Relaxed surfaces of Li13P4N10Br3 (Fm-3m)

Miller indices refer to the conventional cell with roughly a = 14.1 Å. A slab's termination, or an adsorbate's site, needn't be the most stable one. Unless it was free, the lattice is the bulk crystal's, which may come from another functional.

A (111) slab (12 Br, 52 Li, 40 N and 16 P atoms), relaxed in r2SCAN:
120
Lattice="9.8936 0 0 -4.9468 8.5681 0 0 0 30.2162" pbc="T T F"
Li 1.271 2.853 7.295
Li -3.111 6.041 7.295
Li 1.841 8.242 7.295
N 7.11 1.485 7.99
N 0.017 1.582 7.991
N 2.678 1.668 7.99
N 5.052 5.415 7.99
N -3.585 7.763 7.991
N 3.568 7.792 7.991
Li 4.596 1.391 8.321
Li 6.391 3.285 8.321
Li 3.853 3.892 8.321
P 1.444 0.79 8.41
P 8.488 0.855 8.41
P 4.909 6.923 8.41
Br 1.793 4.579 9.516
Br -1.878 4.726 9.516
Br 0.085 7.831 9.516
N 4.947 2.856 9.776
Li -0.038 2.515 9.871
Li -2.75 7.344 9.871
Li 2.788 7.278 9.871
Li 6.671 1.522 9.981
Li 2.929 2.03 9.981
Li 5.24 5.016 9.981
N 1.359 0.745 10.152
N 8.569 0.805 10.152
N 4.912 7.018 10.152
P 0 0 10.785
Li 0 5.712 10.893
P 4.947 2.856 11.335
N 3.595 2.104 11.993
N 6.274 2.062 11.993
N 4.971 4.403 11.993
Li 4.939 0.273 12.123
Li 1.866 0.922 12.12
Li 8.162 1.155 12.12
Li 7.188 4.14 12.123
Li 2.714 4.155 12.123
Li 4.812 6.491 12.12
N 0 0 12.377
Br -0.087 3.631 12.549
Br 1.846 6.677 12.549
Br -1.758 6.828 12.549
P 3.509 2.049 13.668
P 6.364 2.014 13.668
P 4.967 4.505 13.668
Li 0.149 1.579 13.913
Li -3.654 7.65 13.913
Li 3.505 7.908 13.913
N 2.23 1.311 14.191
N 4.931 1.307 14.184
N 7.644 1.276 14.191
N 3.613 3.644 14.184
N 6.296 3.617 14.184
N 4.967 5.982 14.191
Li 0 5.712 14.378
Li -1.752 3.134 15.01
Li 3.108 5.484 15.01
Li -1.356 8.518 15.01
Li 6.303 0.05 15.206
Li 1.838 3.084 15.206
Li 6.699 5.434 15.206
Li 4.947 2.856 15.839
N -0.02 2.586 16.025
N 1.333 4.924 16.032
N -1.349 4.951 16.032
N -2.697 7.293 16.025
N 0.016 7.261 16.032
N 2.717 7.257 16.025
Li 1.442 0.661 16.303
Li 8.601 0.918 16.303
Li 4.798 6.989 16.303
P -0.02 4.063 16.548
P 1.438 6.519 16.548
P -1.418 6.554 16.548
Br 6.705 1.74 17.667
Br 3.101 1.891 17.667
Br 5.034 4.937 17.667
N 0 0 17.84
Li 0.134 2.077 18.096
Li -2.241 4.428 18.093
Li 2.233 4.414 18.093
Li -3.216 7.413 18.096
Li 3.081 7.646 18.096
Li 0.008 8.295 18.093
N -0.024 4.165 18.224
N -1.327 6.507 18.224
N 1.352 6.464 18.224
P 0 5.712 18.881
Li 4.947 2.856 19.324
P 0 0 19.431
N 0.035 1.55 20.065
N -3.622 7.763 20.065
N 3.587 7.823 20.065
Li -0.293 3.552 20.236
Li 2.017 6.538 20.236
Li -1.724 7.046 20.236
Li 7.696 1.224 20.345
Li 2.159 1.291 20.345
Li 4.985 6.053 20.345
N 0 5.712 20.44
Br 4.862 0.737 20.7
Br 6.825 3.842 20.7
Br 3.154 3.989 20.7
P 0.038 1.645 21.806
P -3.541 7.713 21.806
P 3.503 7.778 21.806
Li 1.094 4.676 21.895
Li -1.444 5.283 21.895
Li 0.351 7.178 21.895
N 1.378 0.776 22.225
N 8.532 0.805 22.225
N -0.105 3.153 22.226
N 2.269 6.9 22.226
N 4.93 6.986 22.225
N -2.163 7.083 22.226
Li 3.106 0.326 22.921
Li 8.058 2.527 22.921
Li 3.676 5.715 22.921

A (111) slab (12 Br, 52 Li, 40 N and 16 P atoms), relaxed in r2SCAN:
120
Lattice="9.8936 0 0 -4.9468 8.5681 0 0 0 32.8127" pbc="T T F"
N 0 5.712 7.175
Li 0 3.731 7.561
Li -1.715 6.702 7.561
Li 1.715 6.702 7.561
P 0 5.712 8.738
Br 2.612 1.508 8.823
Br 7.282 1.508 8.823
Br 4.947 5.552 8.823
Li 4.947 0.601 9.299
Li 2.994 3.984 9.299
Li 6.9 3.984 9.299
N -1.337 4.94 9.336
N 1.337 4.94 9.336
N 0 7.256 9.336
P -1.422 4.891 10.973
P 1.422 4.891 10.973
P 0 7.354 10.973
Li 3.277 1.892 11.304
Li 6.617 1.892 11.304
Li 4.947 4.784 11.304
N 4.947 0.303 11.482
N 2.736 4.132 11.482
N 7.157 4.132 11.482
N 0 4.189 11.577
N -1.319 6.474 11.577
N 1.319 6.474 11.577
Li 0 0 11.75
Li -1.288 2.97 12.478
Li 1.288 2.97 12.478
Li -3.019 5.967 12.478
Li 3.019 5.967 12.478
Li -1.731 8.199 12.478
Li 1.731 8.199 12.478
Li 0 5.712 13.078
N 0 1.538 13.283
N 2.691 1.554 13.251
N 7.202 1.554 13.251
N 4.947 5.461 13.251
N -3.615 7.799 13.283
N 3.615 7.799 13.283
Li 4.947 1.233 13.418
Li 3.541 3.667 13.418
Li 6.352 3.667 13.418
P 1.424 0.822 13.805
P 8.47 0.822 13.805
P 4.947 6.924 13.805
Br -1.854 4.642 14.928
Br 1.854 4.642 14.928
Br 0 7.853 14.928
N 4.947 2.856 15.111
Li 3.16 1.824 15.287
Li 6.734 1.824 15.287
Li 4.947 4.919 15.287
Li 0 2.67 15.375
Li -2.634 7.233 15.375
Li 2.634 7.233 15.375
N 1.344 0.776 15.478
N 8.55 0.776 15.478
N 4.947 7.017 15.478
P 0 0 16.135
P 4.947 2.856 16.678
N 3.603 2.08 17.334
N 6.29 2.08 17.334
N 4.947 4.408 17.334
Li 4.947 0.186 17.438
Li 2.634 4.191 17.438
Li 7.259 4.191 17.438
Li 1.787 1.032 17.525
Li 8.107 1.032 17.525
Li 4.947 6.505 17.525
N 0 0 17.702
Br 0 3.572 17.884
Br -1.854 6.782 17.884
Br 1.854 6.782 17.884
P 3.523 2.034 19.008
P 6.371 2.034 19.008
P 4.947 4.5 19.008
Li 0 1.623 19.395
Li -3.541 7.757 19.395
Li 3.541 7.757 19.395
N 4.947 1.318 19.53
N 3.615 3.625 19.53
N 6.279 3.625 19.53
N 2.256 1.302 19.562
N 7.638 1.302 19.562
N 4.947 5.964 19.562
Li 0 5.712 19.734
Li -1.731 3.225 20.335
Li 1.731 3.225 20.335
Li -3.019 5.457 20.335
Li 3.019 5.457 20.335
Li -1.288 8.454 20.335
Li 1.288 8.454 20.335
Li 4.947 2.856 21.063
N -1.319 4.95 21.236
N 1.319 4.95 21.236
N 0 7.236 21.236
N 0 2.553 21.33
N -2.736 7.292 21.33
N 2.736 7.292 21.33
Li 1.67 0.964 21.509
Li 8.224 0.964 21.509
Li 4.947 6.64 21.509
P 0 4.07 21.84
P -1.422 6.533 21.84
P 1.422 6.533 21.84
Li 0 2.255 23.514
N 0 4.168 23.476
N -1.337 6.484 23.476
N 1.337 6.484 23.476
Li -2.994 7.44 23.514
Li 2.994 7.44 23.514
Br 2.335 1.348 23.989
Br 7.559 1.348 23.989
Br 4.947 5.872 23.989
P 0 5.712 24.075
Li -1.715 4.722 25.252
Li 1.715 4.722 25.252
Li 0 7.693 25.252
N 0 5.712 25.638

A (110) slab (18 Br, 78 Li, 60 N and 24 P atoms), relaxed in r2SCAN:
180
Lattice="9.8936 0 0 0 13.9917 0 0 0 30.1946" pbc="T T F"
Li 4.947 6.996 6.845
Br 2.965 0 6.918
Br 6.928 0 6.918
N 4.947 5.22 7.332
N 4.947 8.772 7.332
Li 4.947 1.889 7.833
Li 4.947 12.102 7.833
Li 1.975 2.674 8.185
Li 7.919 2.674 8.185
Li 1.975 11.318 8.185
Li 7.919 11.318 8.185
P 4.947 4.421 8.608
P 4.947 9.57 8.608
N 3.621 3.357 8.838
N 6.273 3.357 8.838
N 3.621 10.634 8.838
N 6.273 10.634 8.838
Br 0 4.152 8.918
Br 0 9.839 8.918
Li 2.065 0 9.079
Li 7.829 0 9.079
Li 2.843 5.095 9.817
Li 7.051 5.095 9.817
Li 2.843 8.896 9.817
Li 7.051 8.896 9.817
N 4.947 5.287 10.109
N 4.947 8.705 10.109
N 2.216 1.549 10.23
N 7.677 1.549 10.23
P 3.527 2.448 10.197
P 6.367 2.448 10.197
P 3.527 11.544 10.197
P 6.367 11.544 10.197
N 2.216 12.443 10.23
N 7.677 12.443 10.23
N 4.947 1.536 10.311
N 4.947 12.456 10.311
Li 0 2.144 10.454
Li 0 11.848 10.454
Li 3.719 0 10.653
Li 6.175 0 10.653
Li 4.947 6.996 11.068
Li 1.358 0 11.549
Li 8.535 0 11.549
N 3.603 3.458 11.544
N 6.29 3.458 11.544
P 4.947 4.492 11.548
P 4.947 9.499 11.548
N 3.603 10.533 11.544
N 6.29 10.533 11.544
Br 1.786 6.996 11.638
Br 8.107 6.996 11.638
Li 1.934 2.457 12.084
Li 7.959 2.457 12.084
Li 1.934 11.534 12.084
Li 7.959 11.534 12.084
N 0 1.607 12.4
N 0 12.385 12.4
Li 4.947 2.011 12.484
Li 4.947 11.981 12.484
N 4.947 5.43 12.819
N 4.947 8.562 12.819
Li 0 5.204 12.863
Li 0 8.787 12.863
Br 3.096 0 13.305
Br 6.797 0 13.305
Li 3.169 4.468 13.277
Li 6.725 4.468 13.277
Li 3.169 9.524 13.277
Li 6.725 9.524 13.277
Li 3.649 6.996 13.432
Li 6.245 6.996 13.432
P 0 2.514 13.678
P 0 11.478 13.678
Li 0 0 13.771
N 1.339 3.514 13.757
N 8.554 3.514 13.757
N 1.339 10.477 13.757
N 8.554 10.477 13.757
N 0 1.616 15.097
Li 2.317 1.903 15.097
Li 7.576 1.903 15.097
Br 4.947 2.608 15.097
P 1.434 4.521 15.097
P 8.46 4.521 15.097
Li 4.947 5.087 15.097
N 0 5.412 15.097
N 2.713 5.419 15.097
N 7.181 5.419 15.097
Li 1.441 6.996 15.097
Li 8.453 6.996 15.097
N 0 8.58 15.097
N 2.713 8.573 15.097
N 7.181 8.573 15.097
Li 4.947 8.904 15.097
P 1.434 9.471 15.097
P 8.46 9.471 15.097
Br 4.947 11.383 15.097
Li 2.317 12.088 15.097
Li 7.576 12.088 15.097
N 0 12.376 15.097
Li 0 0 16.423
N 1.339 3.514 16.438
N 8.554 3.514 16.438
N 1.339 10.477 16.438
N 8.554 10.477 16.438
P 0 2.514 16.517
P 0 11.478 16.517
Li 3.649 6.996 16.763
Li 6.245 6.996 16.763
Br 3.096 0 16.89
Br 6.797 0 16.89
Li 3.169 4.468 16.918
Li 6.725 4.468 16.918
Li 3.169 9.524 16.918
Li 6.725 9.524 16.918
Li 0 5.204 17.332
Li 0 8.787 17.332
N 4.947 5.43 17.375
N 4.947 8.562 17.375
Li 4.947 2.011 17.71
Li 4.947 11.981 17.71
N 0 1.607 17.795
N 0 12.385 17.795
Li 1.934 2.457 18.111
Li 7.959 2.457 18.111
Li 1.934 11.534 18.111
Li 7.959 11.534 18.111
Li 1.358 0 18.645
Li 8.535 0 18.645
P 4.947 4.492 18.647
Br 1.786 6.996 18.556
Br 8.107 6.996 18.556
P 4.947 9.499 18.647
N 3.603 3.458 18.65
N 6.29 3.458 18.65
N 3.603 10.533 18.65
N 6.29 10.533 18.65
Li 4.947 6.996 19.126
Li 3.719 0 19.541
Li 6.175 0 19.541
Li 0 2.144 19.741
Li 0 11.848 19.741
N 4.947 1.536 19.884
N 4.947 12.456 19.884
N 2.216 1.549 19.965
N 7.677 1.549 19.965
P 3.527 2.448 19.998
P 6.367 2.448 19.998
P 3.527 11.544 19.998
P 6.367 11.544 19.998
N 2.216 12.443 19.965
N 7.677 12.443 19.965
N 4.947 5.287 20.085
N 4.947 8.705 20.085
Li 2.843 5.095 20.377
Li 7.051 5.095 20.377
Li 2.843 8.896 20.377
Li 7.051 8.896 20.377
Li 2.065 0 21.116
Li 7.829 0 21.116
Br 0 4.152 21.276
Br 0 9.839 21.276
N 3.621 3.357 21.357
N 6.273 3.357 21.357
N 3.621 10.634 21.357
N 6.273 10.634 21.357
P 4.947 4.421 21.586
P 4.947 9.57 21.586
Li 1.975 2.674 22.01
Li 7.919 2.674 22.01
Li 1.975 11.318 22.01
Li 7.919 11.318 22.01
Li 4.947 1.889 22.362
Li 4.947 12.102 22.362
N 4.947 5.22 22.863
N 4.947 8.772 22.863
Br 2.965 0 23.277
Br 6.928 0 23.277
Li 4.947 6.996 23.349

A (100) slab (12 Br, 52 Li, 40 N and 16 P atoms), relaxed in r2SCAN with the first 40 atoms held:
120
Lattice="9.8936 0 0 0 9.8936 0 0 0 28.0517" pbc="T T F"
Li 4.947 1.343 12.443
Br 1.826 1.826 12.443
Br 8.067 1.826 12.443
Li 3.545 3.545 12.443
Li 6.349 3.545 12.443
Li 1.343 4.947 12.443
Li 8.55 4.947 12.443
Li 3.545 6.349 12.443
Li 6.349 6.349 12.443
Br 1.826 8.067 12.443
Br 8.067 8.067 12.443
Li 4.947 8.55 12.443
N 4.947 0 14.044
N 4.947 2.709 14.026
N 0 4.947 14.044
N 2.709 4.947 14.026
N 7.185 4.947 14.026
N 4.947 7.185 14.026
Li 2.639 0 14.31
Li 7.254 0 14.31
Li 0 2.639 14.31
Li 0 7.254 14.31
Li 4.947 4.947 14.426
P 4.947 1.427 14.932
P 1.427 4.947 14.932
P 8.467 4.947 14.932
P 4.947 8.467 14.932
Br 0 0 15.026
Li 3.145 3.145 14.992
Li 6.749 3.145 14.992
Li 3.145 6.749 14.992
Li 6.749 6.749 14.992
N 3.605 1.342 15.941
N 6.289 1.342 15.941
N 1.342 3.605 15.941
N 8.552 3.605 15.941
N 1.342 6.289 15.941
N 8.552 6.289 15.941
N 3.605 8.552 15.941
N 6.289 8.552 15.941
Li 8.811 0 5.756
N 4.907 0 7.062
N 7.659 0 7.146
N 9.829 4.947 7.058
Li 2.073 4.947 7.278
Li 4.912 2.13 7.358
Li 7.711 4.947 7.442
Li 4.912 7.764 7.358
Br 5.066 4.947 7.619
P 3.476 0 7.923
P 6.319 0 7.918
P 9.856 3.512 7.915
P 9.856 6.382 7.915
Li 8.174 1.649 8.169
Li 1.76 1.785 8.198
Li 1.76 8.109 8.198
Li 8.174 8.244 8.169
N 6.246 1.345 8.96
N 3.566 1.361 8.994
N 1.337 3.605 8.963
N 8.505 3.595 8.99
N 1.337 6.288 8.963
N 8.505 6.298 8.99
N 3.566 8.532 8.994
N 6.246 8.548 8.96
Br 0.139 0 9.582
Li 3.12 3.137 9.929
Li 6.743 3.12 9.896
Li 3.12 6.757 9.929
Li 6.743 6.774 9.896
P 4.92 1.435 9.971
P 1.42 4.947 9.955
P 8.435 4.947 9.982
P 4.92 8.458 9.971
Li 4.961 4.947 10.39
Li 2.665 0 10.571
Li 7.156 0 10.557
Li 9.883 2.695 10.576
Li 9.883 7.199 10.576
N 4.921 0 10.866
N 4.939 2.722 10.878
N 2.707 4.947 10.861
N 7.158 4.947 10.897
N 9.883 4.947 10.856
N 4.939 7.171 10.878
Li 1.766 1.772 16.685
Li 1.766 8.122 16.685
Li 8.012 1.887 16.807
Li 8.012 8.007 16.807
P 3.54 0 16.948
P 6.365 0 16.949
P 9.891 3.538 16.942
Br 4.913 4.947 16.893
P 9.891 6.356 16.942
Li 9.748 0 17.393
Li 2.381 4.947 17.738
N 9.889 2.23 17.814
Li 4.895 2.429 17.849
Li 4.895 7.465 17.849
N 9.889 7.663 17.814
N 2.253 0 17.861
N 4.949 0 17.861
N 7.652 0 17.869
N 0.006 4.947 17.877
Li 7.528 4.947 17.863
Li 1.412 1.409 18.974
Li 1.412 8.484 18.974
Li 8.493 1.487 19.052
Li 8.493 8.407 19.052
Li 3.653 0 19.449
Li 6.252 0 19.445
Br 6.8 3.057 19.502
Li 0.245 3.456 19.467
Li 0.245 6.437 19.467
Br 6.8 6.837 19.502
Br 2.92 3.123 19.577
Br 2.92 6.77 19.577
N 0.02 0 20.585
N 0.018 1.179 20.569
N 0.018 8.715 20.569

A (100) slab (12 Br, 52 Li, 40 N and 16 P atoms), relaxed in r2SCAN with the first 40 atoms held:
120
Lattice="9.8936 0 0 0 9.8936 0 0 0 28.0517" pbc="T T F"
Li 4.947 1.343 12.443
Br 1.826 1.826 12.443
Br 8.067 1.826 12.443
Li 3.545 3.545 12.443
Li 6.349 3.545 12.443
Li 1.343 4.947 12.443
Li 8.55 4.947 12.443
Li 3.545 6.349 12.443
Li 6.349 6.349 12.443
Br 1.826 8.067 12.443
Br 8.067 8.067 12.443
Li 4.947 8.55 12.443
N 4.947 0 14.044
N 4.947 2.709 14.026
N 0 4.947 14.044
N 2.709 4.947 14.026
N 7.185 4.947 14.026
N 4.947 7.185 14.026
Li 2.639 0 14.31
Li 7.254 0 14.31
Li 0 2.639 14.31
Li 0 7.254 14.31
Li 4.947 4.947 14.426
P 4.947 1.427 14.932
P 1.427 4.947 14.932
P 8.467 4.947 14.932
P 4.947 8.467 14.932
Br 0 0 15.026
Li 3.145 3.145 14.992
Li 6.749 3.145 14.992
Li 3.145 6.749 14.992
Li 6.749 6.749 14.992
N 3.605 1.342 15.941
N 6.289 1.342 15.941
N 1.342 3.605 15.941
N 8.552 3.605 15.941
N 1.342 6.289 15.941
N 8.552 6.289 15.941
N 3.605 8.552 15.941
N 6.289 8.552 15.941
Li 6.369 0 5.546
N 7.592 0 7.044
N 0.047 4.947 7.05
N 4.95 0 7.06
Li 7.783 4.947 7.303
Li 4.995 2.193 7.441
Li 2.167 4.947 7.399
Li 4.995 7.701 7.441
Br 4.836 4.947 7.695
Li 8.331 1.612 7.832
Li 8.331 8.282 7.832
P 3.5 0 7.91
P 0.023 3.517 7.912
P 0.023 6.376 7.912
P 6.355 0 7.974
Li 1.767 1.768 8.289
Li 1.767 8.126 8.289
N 6.272 1.333 8.997
N 3.598 1.361 8.977
N 1.377 3.603 8.992
N 8.549 3.599 8.955
N 1.377 6.29 8.992
N 8.549 6.294 8.955
N 3.598 8.532 8.977
N 6.272 8.56 8.997
Br 0.142 0 9.556
Li 6.82 3.069 9.882
Li 3.185 3.188 9.904
P 8.46 4.947 9.946
Li 3.185 6.706 9.904
Li 6.82 6.825 9.882
P 4.933 1.43 9.988
P 1.442 4.947 9.988
P 4.933 8.463 9.988
Li 5.06 4.947 10.385
Li 7.226 0 10.539
Li 2.681 0 10.598
Li 9.885 2.7 10.562
Li 9.885 7.193 10.562
N 4.902 0 10.883
N 4.954 2.721 10.885
N 2.718 4.947 10.904
N 7.177 4.947 10.854
N 9.89 4.947 10.857
N 4.954 7.172 10.885
Li 1.763 1.769 16.68
Li 1.763 8.124 16.68
Li 8.005 1.893 16.815
Li 8.005 8 16.815
P 3.54 0 16.948
P 6.366 0 16.949
P 9.891 3.537 16.942
Br 4.913 4.947 16.89
P 9.891 6.356 16.942
Li 9.743 0 17.391
Li 2.383 4.947 17.727
N 9.888 2.23 17.814
Li 4.892 2.424 17.831
Li 4.892 7.469 17.831
N 9.888 7.663 17.814
N 2.253 0 17.861
N 4.949 0 17.862
N 7.652 0 17.871
N 0.006 4.947 17.878
Li 7.529 4.947 17.86
Li 1.412 1.408 18.971
Li 1.412 8.486 18.971
Li 8.496 1.485 19.055
Li 8.496 8.409 19.055
Li 6.252 0 19.445
Li 3.652 0 19.451
Br 6.797 3.054 19.486
Li 0.256 3.456 19.462
Li 0.256 6.437 19.462
Br 6.797 6.839 19.486
Br 2.919 3.124 19.566
Br 2.919 6.77 19.566
N 0.029 0 20.586
N 0.024 1.179 20.571
N 0.024 8.715 20.571

A (311) slab (18 Br, 78 Li, 60 N and 24 P atoms), relaxed in r2SCAN with the first 95 atoms held:
180
Lattice="9.8936 0 0 -4.9468 16.4067 0 0 0 28.9144" pbc="T T F"
Li 3.145 4.208 11.249
Li 6.749 4.208 11.249
Li 4.947 10.24 11.239
Li 0 14.639 11.249
N 0 2.174 11.338
N 2.709 2.166 11.354
N 7.185 2.166 11.354
Br -3.12 15.076 11.455
Br 3.12 15.076 11.455
Li -1.802 9.492 11.64
Li 1.802 9.492 11.64
P 4.947 5.737 12.035
Li 0 4.374 12.081
N 0 12.741 12.123
Li 3.545 0.223 12.187
Li 6.349 0.223 12.187
N 4.947 4.19 12.308
N 3.605 8.671 12.303
N 6.289 8.671 12.303
P 0 11.072 12.319
Li -2.307 12.628 12.364
Li 2.307 12.628 12.364
Br 0 7.067 12.558
Li 1.343 1.492 12.785
Li 8.55 1.492 12.785
Br 4.947 12.322 13.012
Li 2.639 6.762 13.206
Li 7.254 6.762 13.206
P 4.947 8.318 13.252
N -1.342 10.718 13.268
N 1.342 10.718 13.268
N 0 15.199 13.262
Li 3.545 2.76 13.383
Li 6.349 2.76 13.383
N 4.947 6.648 13.447
P 0 13.653 13.536
Li 4.947 15.015 13.49
Li 3.145 9.897 13.931
Li 6.749 9.897 13.931
Br 1.826 4.314 14.116
Br 8.067 4.314 14.116
N 0 0.809 14.233
N 2.709 0.817 14.217
N 7.185 0.817 14.217
Li 4.947 4.751 14.322
Li 0 9.149 14.332
Li -1.802 15.182 14.322
Li 1.802 15.182 14.322
N -1.342 13.146 14.412
N 1.342 13.146 14.412
Li 4.947 0.646 14.579
N 4.947 9.091 14.618
P -1.427 11.502 14.753
P 1.427 11.502 14.753
P 1.427 0.43 15.037
P 8.467 0.43 15.037
N 4.947 2.841 15.171
Li 4.947 11.286 15.21
N -3.605 15.193 15.377
N 3.605 15.193 15.377
Li 0 2.783 15.457
Li 4.947 7.181 15.467
Li -3.145 13.157 15.467
Li 3.145 13.157 15.467
N -2.709 11.115 15.573
N 0 11.123 15.556
N 2.709 11.115 15.573
Br -1.826 7.618 15.673
Br 1.826 7.618 15.673
Li 3.145 2.035 15.858
Li 6.749 2.035 15.858
N 4.947 5.284 16.342
Li 0 13.324 16.3
P 4.947 14.686 16.253
Li 3.545 9.172 16.406
Li 6.349 9.172 16.406
N 1.342 1.214 16.521
N 8.552 1.214 16.521
P 4.947 3.614 16.537
N 4.947 13.14 16.527
Li 2.639 5.17 16.583
Li 7.254 5.17 16.583
Br 0 16.017 16.777
Li -1.343 10.441 17.004
Li 1.343 10.441 17.004
Br 0 4.865 17.231
Li -2.639 15.711 17.425
Li 2.639 15.711 17.425
P 0 0.86 17.47
N 3.605 3.261 17.486
N 6.289 3.261 17.486
N 4.947 7.742 17.481
Li 3.545 11.709 17.602
Li 6.349 11.709 17.602
N 4.947 15.598 17.666
Br 7.671 7.315 6.358
Li -0.39 5.475 6.906
Br 3.584 7.409 6.929
N -0.018 3.806 7.867
P -0.014 2.02 8.023
Li 2.265 3.408 8.252
Li 7.586 3.401 8.307
Br 4.954 3.786 8.435
Li 1.682 7.178 8.389
Li 6.3 8.84 8.432
Li -1.475 7.257 8.504
Li 3.63 9.157 8.662
N 1.359 1.741 9.05
N 8.52 1.742 9.06
N 0.048 6.238 9.061
Li 4.773 6.14 9.192
Br -3.4 11.412 9.227
P 0.014 4.65 9.281
Br 2.761 11.782 9.346
Li 1.346 9.952 9.529
Li -1.52 10.085 9.555
Li 3.247 0.672 9.817
Li 6.652 0.677 9.819
N -2.238 8.262 9.989
N 2.23 8.301 10.01
N 4.942 8.307 9.995
Li -0.001 0.257 10.134
N 1.353 4.185 10.17
N 8.562 4.201 10.184
Li 0.434 12.273 10.197
Li 0.021 7.959 10.346
P 1.433 2.506 10.522
P 8.463 2.513 10.529
Li -1.703 6.097 10.522
Li 1.679 6.099 10.516
N 4.949 0.18 10.636
P 3.529 7.896 10.825
P 6.355 7.892 10.819
Li 4.946 2.17 10.937
N -0.02 10.343 10.903
N 3.6 6.268 11.132
N 6.28 6.268 11.139
P 4.919 6.193 17.761
Li 1.583 2.741 18.04
Li 2.615 7.425 18.434
Li 8.424 2.701 18.473
N -2.758 10.027 18.504
N 2.649 9.969 18.53
Li 4.949 2.022 18.588
N 3.564 5.703 18.6
N 6.272 5.728 18.606
Li 6.789 7.605 18.648
N -0.079 10.1 18.583
Li 4.942 14.003 18.626
N 0.065 1.611 18.803
Br -2.058 13.475 18.794
Li 4.492 9.141 18.9
P 3.498 4.043 19.002
P 6.356 4.076 19.014
N 6.043 10.542 19.073
Br 2.362 13.496 19.056
Li -1.488 5.595 19.268
P 1.358 9.573 19.376
P -1.387 9.656 19.491
N 2.215 3.632 19.743
N 1.233 7.973 19.734
N 4.928 3.721 19.763
N 7.642 3.807 19.815
Li 1.285 5.283 19.839
N -1.513 8.07 19.772
Li 0.013 11.81 19.911
Li 0.944 2.375 20.23
Li 2.897 11.227 20.201
Li 4.879 5.745 20.363
P -0.127 7.473 20.616
Li -3.021 11.475 20.654
N -0.24 5.95 20.798
N 1.32 10.413 20.829
N -1.409 10.523 20.877
Li -1.301 4.474 21.268
Br 4.824 8.159 21.424
Li 2.044 8.431 21.646
Li -2.199 8.499 21.722
P -0.005 10.092 21.926
N -0.093 8.411 21.999
